Relaxed crystal structures

HgTaSe2 (P-6m2), relaxed in r2SCAN+rVV10:
{"group": "P-6m2", "cell": {"a": 3.42, "c": 9.962}, "sites": [["Hg", "1a", 0, 0, 0], ["Ta", "1d", "1/3", "2/3", 0.5], ["Se", "2g", 0, 0, 0.3319]]}

HgTaSe2 (P-6m2), relaxed in r2SCAN+rVV10:
{"group": "P-6m2", "cell": {"a": 3.435, "c": 9.428}, "sites": [["Hg", "1c", "1/3", "2/3", 0], ["Ta", "1d", "1/3", "2/3", 0.5], ["Se", "2g", 0, 0, 0.3227]]}

HgTiSe2 (P-3m1), relaxed in r2SCAN+rVV10:
{"group": "P-3m1", "cell": {"a": 3.513, "c": 9.122}, "sites": [["Hg", "1b", 0, 0, 0.5], ["Ti", "1a", 0, 0, 0], ["Se", "2d", "1/3", "2/3", 0.1685]]}

Hg2Be3Se3 (Pmm2), relaxed in r2SCAN+rVV10:
{"group": "Pmm2", "cell": {"a": 3.628, "b": 26.377, "c": 5.12}, "sites": [["Be", "1a", 0, 0, 0], ["Se", "1c", 0.5, 0, 0.2505], ["Be", "2h", 0.5, 0.0693, 0.4993], ["Se", "2g", 0, 0.069, 0.7501], ["Be", "2g", 0, 0.1378, -0.0002], ["Se", "2h", 0.5, 0.1387, 0.2517], ["Be", "2h", 0.5, 0.2096, 0.4973], ["Se", "2g", 0, 0.2075, 0.7484], ["Be", "2g", 0, 0.2625, 0.0611], ["Se", "2h", 0.5, 0.2808, 0.2648], ["Hg", "2g", 0, 0.4023, 0.2624], ["Hg", "2h", 0.5, 0.3871, 0.7606], ["Hg", "1b", 0, 0.5, 0.7657], ["Hg", "1d", 0.5, 0.5, 0.2664]]}

Hg2Zn3Se3 (Pmm2), relaxed in r2SCAN+rVV10:
{"group": "Pmm2", "cell": {"a": 3.98, "b": 25.371, "c": 5.65}, "sites": [["Hg", "1a", 0, 0, 0], ["Hg", "1c", 0.5, 0, 0.3989], ["Hg", "2g", 0, 0.0979, 0.4026], ["Hg", "2h", 0.5, 0.075, 0.8126], ["Zn", "1b", 0, 0.5, 0.2113], ["Zn", "2g", 0, 0.1908, 0.1899], ["Zn", "2g", 0, 0.343, 0.211], ["Zn", "2h", 0.5, 0.2638, 0.7119], ["Zn", "2h", 0.5, 0.4214, 0.7115], ["Se", "1d", 0.5, 0.5, 0.961], ["Se", "2g", 0, 0.2644, 0.4622], ["Se", "2g", 0, 0.4214, 0.4611], ["Se", "2h", 0.5, 0.1842, 0.9503], ["Se", "2h", 0.5, 0.3428, 0.9606]]}

Ca3Hg2Se3 (P4/mmm), relaxed in r2SCAN+rVV10:
{"group": "P4/mmm", "cell": {"a": 4.175, "c": 35.79}, "sites": [["Ca", "1a", 0, 0, 0], ["Se", "1c", 0.5, 0.5, 0], ["Ca", "2h", 0.5, 0.5, 0.0826], ["Se", "2g", 0, 0, 0.0825], ["Ca", "2g", 0, 0, 0.165], ["Se", "2h", 0.5, 0.5, 0.1652], ["Ca", "2h", 0.5, 0.5, 0.248], ["Se", "2g", 0, 0, 0.2475], ["Ca", "2g", 0, 0, 0.329], ["Se", "2h", 0.5, 0.5, 0.331], ["Hg", "2g", 0, 0, 0.4198], ["Hg", "2h", 0.5, 0.5, 0.4227], ["Hg", "2e", 0, 0.5, 0.5]]}

Hg2Zn5Se5 (Pm), relaxed in r2SCAN+rVV10:
{"group": "Pm", "cell": {"a": 5.659, "b": 3.96, "c": 38.09, "beta": 91.9}, "sites": [["Hg", "1a", 0, 0, 0], ["Hg", "1a", 0.1684, 0, 0.8303], ["Hg", "1a", 0.4925, 0, 0.8982], ["Hg", "1b", 0.1625, 0.5, 0.9381], ["Hg", "1b", 0.6602, 0.5, 0.9621], ["Hg", "1b", 0.8573, 0.5, 0.8702], ["Zn", "1a", 0.3009, 0, 0.0558], ["Zn", "1a", 0.2857, 0, 0.1546], ["Zn", "1a", 0.3083, 0, 0.2589], ["Zn", "1a", 0.3315, 0, 0.3635], ["Zn", "1a", 0.3548, 0, 0.4683], ["Zn", "1a", 0.3783, 0, 0.5729], ["Zn", "1a", 0.4024, 0, 0.6772], ["Zn", "1a", 0.4579, 0, 0.7765], ["Zn", "1b", 0.7681, 0.5, 0.0998], ["Zn", "1b", 0.7957, 0.5, 0.206], ["Zn", "1b", 0.8196, 0.5, 0.311], ["Zn", "1b", 0.843, 0.5, 0.4159], ["Zn", "1b", 0.8663, 0.5, 0.5208], ["Zn", "1b", 0.8893, 0.5, 0.6259], ["Zn", "1b", 0.9087, 0.5, 0.7321], ["Se", "1a", 0.0223, 0, 0.1023], ["Se", "1a", 0.0473, 0, 0.2066], ["Se", "1a", 0.0709, 0, 0.3112], ["Se", "1a", 0.0943, 0, 0.4159], ["Se", "1a", 0.1176, 0, 0.5206], ["Se", "1a", 0.1405, 0, 0.6252], ["Se", "1a", 0.1621, 0, 0.7294], ["Se", "1b", 0.5294, 0.5, 0.0456], ["Se", "1b", 0.5371, 0.5, 0.1534], ["Se", "1b", 0.5596, 0.5, 0.2585], ["Se", "1b", 0.5828, 0.5, 0.3635], ["Se", "1b", 0.6062, 0.5, 0.4683], ["Se", "1b", 0.6297, 0.5, 0.5732], ["Se", "1b", 0.6541, 0.5, 0.6785], ["Se", "1b", 0.6939, 0.5, 0.7864]]}

Hg2Ta3Se6 (P3m1), relaxed in r2SCAN+rVV10:
{"group": "P3m1", "cell": {"a": 3.442, "c": 25.32}, "sites": [["Ta", "1a", 0, 0, 0], ["Hg", "1a", 0, 0, 0.1863], ["Ta", "1a", 0, 0, 0.3725], ["Hg", "1a", 0, 0, 0.559], ["Ta", "1a", 0, 0, 0.7456], ["Se", "1b", "1/3", "2/3", 0.0662], ["Se", "1b", "1/3", "2/3", 0.9343], ["Se", "1b", "1/3", "2/3", 0.3065], ["Se", "1b", "1/3", "2/3", 0.4384], ["Se", "1c", "2/3", "1/3", 0.6794], ["Se", "1c", "2/3", "1/3", 0.8113]]}

Hg2Ta3Se6 (P3m1), relaxed in PBEsol:
{"group": "P3m1", "cell": {"a": 3.405, "c": 24.965}, "sites": [["Ta", "1a", 0, 0, 0], ["Hg", "1a", 0, 0, 0.1869], ["Ta", "1a", 0, 0, 0.3733], ["Hg", "1a", 0, 0, 0.5602], ["Ta", "1a", 0, 0, 0.7477], ["Se", "1b", "1/3", "2/3", 0.0673], ["Se", "1b", "1/3", "2/3", 0.9332], ["Se", "1b", "1/3", "2/3", 0.3062], ["Se", "1b", "1/3", "2/3", 0.4403], ["Se", "1c", "2/3", "1/3", 0.6803], ["Se", "1c", "2/3", "1/3", 0.8144]]}

Hg2Ta3Se6 (P3m1), relaxed in r2SCAN+rVV10:
{"group": "P3m1", "cell": {"a": 3.444, "c": 24.826}, "sites": [["Ta", "1a", 0, 0, 0], ["Ta", "1a", 0, 0, 0.2599], ["Ta", "1a", 0, 0, 0.7409], ["Se", "1c", "2/3", "1/3", 0.0672], ["Se", "1c", "2/3", "1/3", 0.9328], ["Se", "1b", "1/3", "2/3", 0.193], ["Se", "1b", "1/3", "2/3", 0.3274], ["Se", "1b", "1/3", "2/3", 0.6736], ["Se", "1b", "1/3", "2/3", 0.8076], ["Hg", "1a", 0, 0, 0.4498], ["Hg", "1c", "2/3", "1/3", 0.5576]]}

Hg2Ta3Se6 (P-3m1), relaxed in r2SCAN+rVV10:
{"group": "P-3m1", "cell": {"a": 3.454, "c": 24.451}, "sites": [["Ta", "1a", 0, 0, 0], ["Ta", "2c", 0, 0, 0.2598], ["Se", "2d", "1/3", "2/3", 0.0673], ["Se", "2d", "1/3", "2/3", 0.8081], ["Se", "2d", "1/3", "2/3", 0.6721], ["Hg", "2d", "1/3", "2/3", 0.4463]]}

Hg2Ta3Se6 (R3m), relaxed in r2SCAN+rVV10:
{"group": "R3m", "cell": {"a": 3.445, "c": 74.24}, "sites": [["Ta", "3a", 0, 0, 0], ["Ta", "3a", 0, 0, 0.0869], ["Ta", "3a", 0, 0, 0.9131], ["Se", "3a", 0, 0, 0.6891], ["Se", "3a", 0, 0, 0.6442], ["Se", "3a", 0, 0, 0.3978], ["Se", "3a", 0, 0, 0.2688], ["Se", "3a", 0, 0, 0.4428], ["Se", "3a", 0, 0, 0.2239], ["Hg", "3a", 0, 0, 0.8151], ["Hg", "3a", 0, 0, 0.5177]]}

Hg2Ta3Se6 (Pc), relaxed in r2SCAN+rVV10:
{"group": "Pc", "cell": {"a": 25.365, "b": 3.431, "c": 5.966, "beta": 92.33}, "sites": [["Hg", "2a", 0, 0.0084, 0], ["Hg", "2a", 0.3728, 0.0118, 0.0794], ["Ta", "2a", 0.1866, 0.2468, 0.4481], ["Ta", "2a", 0.5595, 0.2485, 0.5115], ["Ta", "2a", 0.8129, 0.2485, 0.5541], ["Se", "2a", 0.1208, 0.2542, 0.7703], ["Se", "2a", 0.2524, 0.2542, 0.7931], ["Se", "2a", 0.4933, 0.2532, 0.8335], ["Se", "2a", 0.625, 0.251, 0.8557], ["Se", "2a", 0.7474, 0.251, 0.2099], ["Se", "2a", 0.8791, 0.2532, 0.2321]]}
